Relaxed structures from a DFT study of the reaction Si2H6(g) → SiH3* + SiH3* (dissociative adsorption; SiH3 goes to the Si atom and SiH3 to the C atom) at the two atoms of one dimer (bare Si and bare C) on otherwise H-covered Si(001)-2×1

They can include metastable forms and reference structures, such as a clean host or a free molecule. Learned potentials proposed many of the starting structures, and made any amorphous part.

A slab (CH52Si113), relaxed in r2SCAN+rVV10 with the first 64 atoms held:
166
Lattice="15.3748 0 0 0 15.3748 0 0 0 27.5" pbc="T T F"
H 1.922 0.789 6
H 5.766 0.789 6
H 9.609 0.789 6
H 13.453 0.789 6
H 1.922 3.055 6
H 5.766 3.055 6
H 9.609 3.055 6
H 13.453 3.055 6
H 1.922 4.633 6
H 5.766 4.633 6
H 9.609 4.633 6
H 13.453 4.633 6
H 1.922 6.899 6
H 5.766 6.899 6
H 9.609 6.899 6
H 13.453 6.899 6
H 1.922 8.476 6
H 5.766 8.476 6
H 9.609 8.476 6
H 13.453 8.476 6
H 1.922 10.742 6
H 5.766 10.742 6
H 9.609 10.742 6
H 13.453 10.742 6
H 1.922 12.32 6
H 5.766 12.32 6
H 9.609 12.32 6
H 13.453 12.32 6
H 1.922 14.586 6
H 5.766 14.586 6
H 9.609 14.586 6
H 13.453 14.586 6
Si 1.922 1.922 6.968
Si 5.766 1.922 6.968
Si 9.609 1.922 6.968
Si 13.453 1.922 6.968
Si 1.922 5.766 6.968
Si 5.766 5.766 6.968
Si 9.609 5.766 6.968
Si 13.453 5.766 6.968
Si 1.922 9.609 6.968
Si 5.766 9.609 6.968
Si 9.609 9.609 6.968
Si 13.453 9.609 6.968
Si 1.922 13.453 6.968
Si 5.766 13.453 6.968
Si 9.609 13.453 6.968
Si 13.453 13.453 6.968
Si 0 1.922 8.327
Si 3.844 1.922 8.327
Si 7.687 1.922 8.327
Si 11.531 1.922 8.327
Si 0 5.766 8.327
Si 3.844 5.766 8.327
Si 7.687 5.766 8.327
Si 11.531 5.766 8.327
Si 0 9.609 8.327
Si 3.844 9.609 8.327
Si 7.687 9.609 8.327
Si 11.531 9.609 8.327
Si 0 13.453 8.327
Si 3.844 13.453 8.327
Si 7.687 13.453 8.327
Si 11.531 13.453 8.327
Si 3.882 0 9.689
Si 7.666 0 9.695
Si 11.566 0 9.688
Si 15.341 0 9.687
Si 3.874 3.846 9.69
Si 7.642 3.838 9.673
Si 11.575 3.84 9.676
Si 15.328 3.851 9.697
Si 3.876 7.687 9.686
Si 7.653 7.687 9.672
Si 11.566 7.687 9.678
Si 15.348 7.687 9.677
Si 3.874 11.529 9.69
Si 7.642 11.537 9.672
Si 11.575 11.535 9.676
Si 15.328 11.524 9.697
Si 9.607 3.792 10.91
Si 9.603 7.687 10.935
Si 9.607 11.583 10.91
Si 1.924 0 10.96
Si 9.622 0 10.981
Si 1.916 3.847 10.962
Si 1.922 7.687 10.961
Si 1.916 11.528 10.962
Si 5.775 0 11.136
Si 13.451 0 11.134
Si 5.769 3.844 11.135
Si 5.773 7.687 11.122
Si 13.464 7.687 11.113
Si 5.769 11.53 11.135
Si 13.435 3.869 11.158
Si 13.435 11.505 11.158
Si 9.622 5.715 12.188
Si 9.623 9.66 12.188
Si 1.924 1.923 12.276
Si 9.624 1.925 12.288
Si 1.915 5.768 12.281
Si 1.915 9.607 12.281
Si 1.924 13.452 12.276
Si 9.624 13.45 12.289
Si 5.776 1.925 12.542
Si 13.451 1.93 12.533
Si 5.774 5.777 12.534
Si 5.774 9.597 12.534
Si 5.776 13.45 12.542
Si 13.451 13.444 12.534
Si 13.413 5.815 12.566
Si 13.413 9.56 12.566
Si 7.837 5.709 13.74
Si 7.837 9.666 13.739
Si 0.11 1.925 13.769
Si 3.736 1.923 13.772
Si 7.814 1.927 13.784
Si 11.433 1.981 13.79
Si 0.098 5.778 13.779
Si 3.738 5.765 13.769
Si 11.331 6 13.765
Si 11.331 9.375 13.766
Si 0.098 9.597 13.778
Si 3.738 9.609 13.769
Si 0.11 13.45 13.769
Si 7.814 13.448 13.784
Si 11.433 13.394 13.791
Si 3.736 13.451 13.772
C 10.682 7.688 14.32
Si 8.889 7.688 14.389
Si 0.716 0 14.987
Si 3.125 0 14.989
Si 8.427 0 14.994
Si 10.835 0 14.987
Si 3.123 3.846 14.99
Si 8.454 3.837 15.012
Si 0.712 3.85 14.989
Si 10.85 3.974 14.992
Si 0.744 7.687 14.998
Si 3.145 7.688 14.989
Si 10.85 11.4 14.993
Si 0.712 11.525 14.989
Si 3.123 11.529 14.99
Si 8.454 11.537 15.012
H 13.01 6.467 16.184
H 12.984 8.881 16.227
H 0.182 0 16.381
H 3.659 0 16.384
H 7.895 0 16.389
H 11.357 0.001 16.386
H 0.182 3.843 16.385
H 3.657 3.848 16.384
H 7.888 3.881 16.392
H 11.369 3.925 16.393
H 0.246 7.688 16.405
H 3.687 7.688 16.38
H 11.367 11.448 16.394
H 0.182 11.531 16.385
H 3.657 11.527 16.384
H 7.888 11.491 16.392
Si 12.683 7.656 17.017
H 9.738 6.424 17.267
H 9.725 8.84 17.343
Si 10.461 7.621 17.773
H 13.594 7.645 18.194
H 10.435 7.573 19.26

A slab (CH52Si113), relaxed in r2SCAN+rVV10 with the first 64 atoms held:
166
Lattice="15.3748 0 0 0 15.3748 0 0 0 27.5" pbc="T T F"
H 1.922 0.789 6
H 5.766 0.789 6
H 9.609 0.789 6
H 13.453 0.789 6
H 1.922 3.055 6
H 5.766 3.055 6
H 9.609 3.055 6
H 13.453 3.055 6
H 1.922 4.633 6
H 5.766 4.633 6
H 9.609 4.633 6
H 13.453 4.633 6
H 1.922 6.899 6
H 5.766 6.899 6
H 9.609 6.899 6
H 13.453 6.899 6
H 1.922 8.476 6
H 5.766 8.476 6
H 9.609 8.476 6
H 13.453 8.476 6
H 1.922 10.742 6
H 5.766 10.742 6
H 9.609 10.742 6
H 13.453 10.742 6
H 1.922 12.32 6
H 5.766 12.32 6
H 9.609 12.32 6
H 13.453 12.32 6
H 1.922 14.586 6
H 5.766 14.586 6
H 9.609 14.586 6
H 13.453 14.586 6
Si 1.922 1.922 6.968
Si 5.766 1.922 6.968
Si 9.609 1.922 6.968
Si 13.453 1.922 6.968
Si 1.922 5.766 6.968
Si 5.766 5.766 6.968
Si 9.609 5.766 6.968
Si 13.453 5.766 6.968
Si 1.922 9.609 6.968
Si 5.766 9.609 6.968
Si 9.609 9.609 6.968
Si 13.453 9.609 6.968
Si 1.922 13.453 6.968
Si 5.766 13.453 6.968
Si 9.609 13.453 6.968
Si 13.453 13.453 6.968
Si 0 1.922 8.327
Si 3.844 1.922 8.327
Si 7.687 1.922 8.327
Si 11.531 1.922 8.327
Si 0 5.766 8.327
Si 3.844 5.766 8.327
Si 7.687 5.766 8.327
Si 11.531 5.766 8.327
Si 0 9.609 8.327
Si 3.844 9.609 8.327
Si 7.687 9.609 8.327
Si 11.531 9.609 8.327
Si 0 13.453 8.327
Si 3.844 13.453 8.327
Si 7.687 13.453 8.327
Si 11.531 13.453 8.327
Si 3.882 0 9.689
Si 7.666 0 9.695
Si 11.566 0 9.688
Si 15.342 0 9.687
Si 3.874 3.846 9.69
Si 7.642 3.838 9.672
Si 11.576 3.84 9.676
Si 15.328 3.851 9.697
Si 3.875 7.687 9.686
Si 7.653 7.687 9.672
Si 11.567 7.687 9.678
Si 15.348 7.687 9.677
Si 3.874 11.529 9.69
Si 7.642 11.537 9.672
Si 11.576 11.535 9.675
Si 15.329 11.524 9.697
Si 9.608 3.792 10.909
Si 9.602 7.688 10.934
Si 9.608 11.584 10.909
Si 1.924 0 10.96
Si 9.622 0 10.98
Si 1.916 3.847 10.962
Si 1.921 7.687 10.962
Si 1.916 11.528 10.962
Si 5.775 0 11.136
Si 13.451 0 11.133
Si 5.769 3.844 11.135
Si 5.772 7.687 11.121
Si 13.465 7.688 11.113
Si 5.769 11.531 11.134
Si 13.436 3.87 11.159
Si 13.436 11.505 11.158
Si 9.626 5.715 12.187
Si 9.626 9.661 12.187
Si 1.924 1.923 12.276
Si 9.625 1.925 12.288
Si 1.915 5.768 12.281
Si 1.915 9.607 12.281
Si 1.924 13.452 12.276
Si 9.624 13.45 12.287
Si 5.776 1.925 12.542
Si 13.452 1.93 12.533
Si 5.773 5.777 12.534
Si 5.773 9.598 12.533
Si 5.776 13.45 12.542
Si 13.452 13.445 12.533
Si 13.414 5.815 12.567
Si 13.414 9.56 12.566
Si 7.837 5.708 13.736
Si 7.837 9.668 13.735
Si 0.111 1.925 13.769
Si 3.736 1.923 13.772
Si 7.814 1.927 13.783
Si 11.433 1.981 13.789
Si 0.099 5.778 13.779
Si 3.737 5.765 13.769
Si 11.333 5.999 13.767
Si 11.333 9.376 13.766
Si 0.099 9.597 13.779
Si 3.737 9.61 13.769
Si 7.814 13.448 13.783
Si 11.433 13.394 13.789
Si 0.111 13.45 13.769
Si 3.736 13.452 13.772
C 10.685 7.688 14.325
Si 8.892 7.688 14.376
Si 0.717 0 14.987
Si 3.125 0 14.99
Si 8.427 0 14.992
Si 10.836 0 14.985
Si 0.713 3.85 14.989
Si 3.123 3.846 14.99
Si 8.455 3.838 15.011
Si 10.851 3.974 14.992
Si 0.743 7.688 14.999
Si 3.144 7.688 14.989
Si 10.851 11.401 14.992
Si 0.712 11.526 14.989
Si 3.122 11.53 14.99
Si 8.455 11.537 15.011
H 12.971 6.493 16.24
H 12.998 8.907 16.189
H 0.183 0 16.381
H 3.66 0 16.384
H 7.896 0 16.387
H 11.357 0 16.385
H 0.183 3.842 16.385
H 3.658 3.849 16.384
H 7.889 3.883 16.39
H 11.367 3.925 16.394
H 0.243 7.687 16.405
H 3.687 7.688 16.38
H 0.183 11.533 16.385
H 3.657 11.527 16.384
H 7.89 11.49 16.391
H 11.367 11.454 16.393
Si 12.664 7.72 17.023
H 9.714 8.951 17.245
H 9.709 6.533 17.353
Si 10.439 7.761 17.767
H 13.568 7.737 18.204
H 10.41 7.829 19.253

A slab (CH52Si113), relaxed in r2SCAN+rVV10 with the first 64 atoms held:
166
Lattice="15.3748 0 0 0 15.3748 0 0 0 27.5" pbc="T T F"
H 1.922 0.789 6
H 5.766 0.789 6
H 9.609 0.789 6
H 13.453 0.789 6
H 1.922 3.055 6
H 5.766 3.055 6
H 9.609 3.055 6
H 13.453 3.055 6
H 1.922 4.633 6
H 5.766 4.633 6
H 9.609 4.633 6
H 13.453 4.633 6
H 1.922 6.899 6
H 5.766 6.899 6
H 9.609 6.899 6
H 13.453 6.899 6
H 1.922 8.476 6
H 5.766 8.476 6
H 9.609 8.476 6
H 13.453 8.476 6
H 1.922 10.742 6
H 5.766 10.742 6
H 9.609 10.742 6
H 13.453 10.742 6
H 1.922 12.32 6
H 5.766 12.32 6
H 9.609 12.32 6
H 13.453 12.32 6
H 1.922 14.586 6
H 5.766 14.586 6
H 9.609 14.586 6
H 13.453 14.586 6
Si 1.922 1.922 6.968
Si 5.766 1.922 6.968
Si 9.609 1.922 6.968
Si 13.453 1.922 6.968
Si 1.922 5.766 6.968
Si 5.766 5.766 6.968
Si 9.609 5.766 6.968
Si 13.453 5.766 6.968
Si 1.922 9.609 6.968
Si 5.766 9.609 6.968
Si 9.609 9.609 6.968
Si 13.453 9.609 6.968
Si 1.922 13.453 6.968
Si 5.766 13.453 6.968
Si 9.609 13.453 6.968
Si 13.453 13.453 6.968
Si 0 1.922 8.327
Si 3.844 1.922 8.327
Si 7.687 1.922 8.327
Si 11.531 1.922 8.327
Si 0 5.766 8.327
Si 3.844 5.766 8.327
Si 7.687 5.766 8.327
Si 11.531 5.766 8.327
Si 0 9.609 8.327
Si 3.844 9.609 8.327
Si 7.687 9.609 8.327
Si 11.531 9.609 8.327
Si 0 13.453 8.327
Si 3.844 13.453 8.327
Si 7.687 13.453 8.327
Si 11.531 13.453 8.327
Si 3.882 0 9.689
Si 7.665 0 9.695
Si 11.565 0 9.687
Si 15.342 0 9.687
Si 3.875 3.846 9.69
Si 7.641 3.839 9.674
Si 11.576 3.838 9.672
Si 15.33 3.85 9.696
Si 3.877 7.688 9.687
Si 7.653 7.688 9.674
Si 11.565 7.688 9.678
Si 15.349 7.688 9.678
Si 3.875 11.529 9.69
Si 7.641 11.536 9.675
Si 11.573 11.535 9.674
Si 15.329 11.524 9.697
Si 9.61 3.788 10.907
Si 9.603 7.688 10.937
Si 9.607 11.581 10.912
Si 1.924 0 10.96
Si 9.621 0 10.979
Si 1.918 3.847 10.962
Si 1.923 7.688 10.962
Si 1.917 11.528 10.962
Si 5.774 0 11.136
Si 13.451 0 11.132
Si 5.768 3.847 11.139
Si 5.772 7.688 11.125
Si 13.463 7.688 11.11
Si 5.767 11.527 11.14
Si 13.434 3.866 11.153
Si 13.433 11.508 11.154
Si 9.628 5.711 12.182
Si 9.624 9.66 12.194
Si 1.925 1.923 12.276
Si 9.624 1.924 12.288
Si 1.918 5.768 12.281
Si 1.918 9.607 12.282
Si 1.924 13.452 12.276
Si 9.624 13.451 12.286
Si 5.775 1.925 12.543
Si 13.45 1.93 12.532
Si 5.771 5.781 12.542
Si 5.771 9.594 12.545
Si 5.774 13.45 12.542
Si 13.45 13.445 12.531
Si 13.411 5.81 12.557
Si 13.41 9.564 12.559
Si 7.845 5.71 13.728
Si 7.837 9.661 13.747
Si 0.11 1.924 13.767
Si 3.735 1.924 13.773
Si 7.813 1.927 13.785
Si 11.432 1.979 13.789
Si 0.093 5.773 13.766
Si 3.733 5.77 13.782
Si 11.335 5.996 13.762
Si 11.335 9.377 13.771
Si 0.092 9.603 13.766
Si 3.732 9.605 13.784
Si 7.814 13.449 13.781
Si 11.432 13.395 13.787
Si 0.109 13.451 13.767
Si 3.735 13.451 13.774
C 10.687 7.685 14.308
Si 8.897 7.682 14.396
Si 0.715 0 14.986
Si 3.124 0 14.99
Si 8.427 -0.001 14.992
Si 10.835 -0.001 14.985
Si 0.709 3.85 14.985
Si 3.119 3.845 14.993
Si 8.452 3.842 15.008
Si 10.849 3.973 14.989
Si 0.703 7.688 14.989
Si 3.103 7.687 14.998
Si 10.85 11.405 14.992
Si 0.709 11.526 14.985
Si 3.119 11.53 14.994
Si 8.453 11.54 15.01
H 6.294 7.089 16.082
H 0.18 0 16.38
H 3.657 0 16.385
H 11.357 -0.001 16.385
H 0.176 3.845 16.38
H 3.65 3.845 16.389
H 7.884 3.895 16.388
H 11.367 3.933 16.39
H 0.17 7.687 16.384
H 3.603 7.686 16.404
H 0.175 11.53 16.38
H 3.648 11.533 16.391
H 7.889 11.508 16.392
H 11.368 11.458 16.393
H 7.894 15.372 16.387
H 5.972 9.41 16.651
Si 6.448 8.098 17.165
H 9.457 9.259 17.199
H 9.343 6.93 17.84
Si 8.663 8.247 17.94
H 5.584 7.687 18.301
H 8.613 8.648 19.371
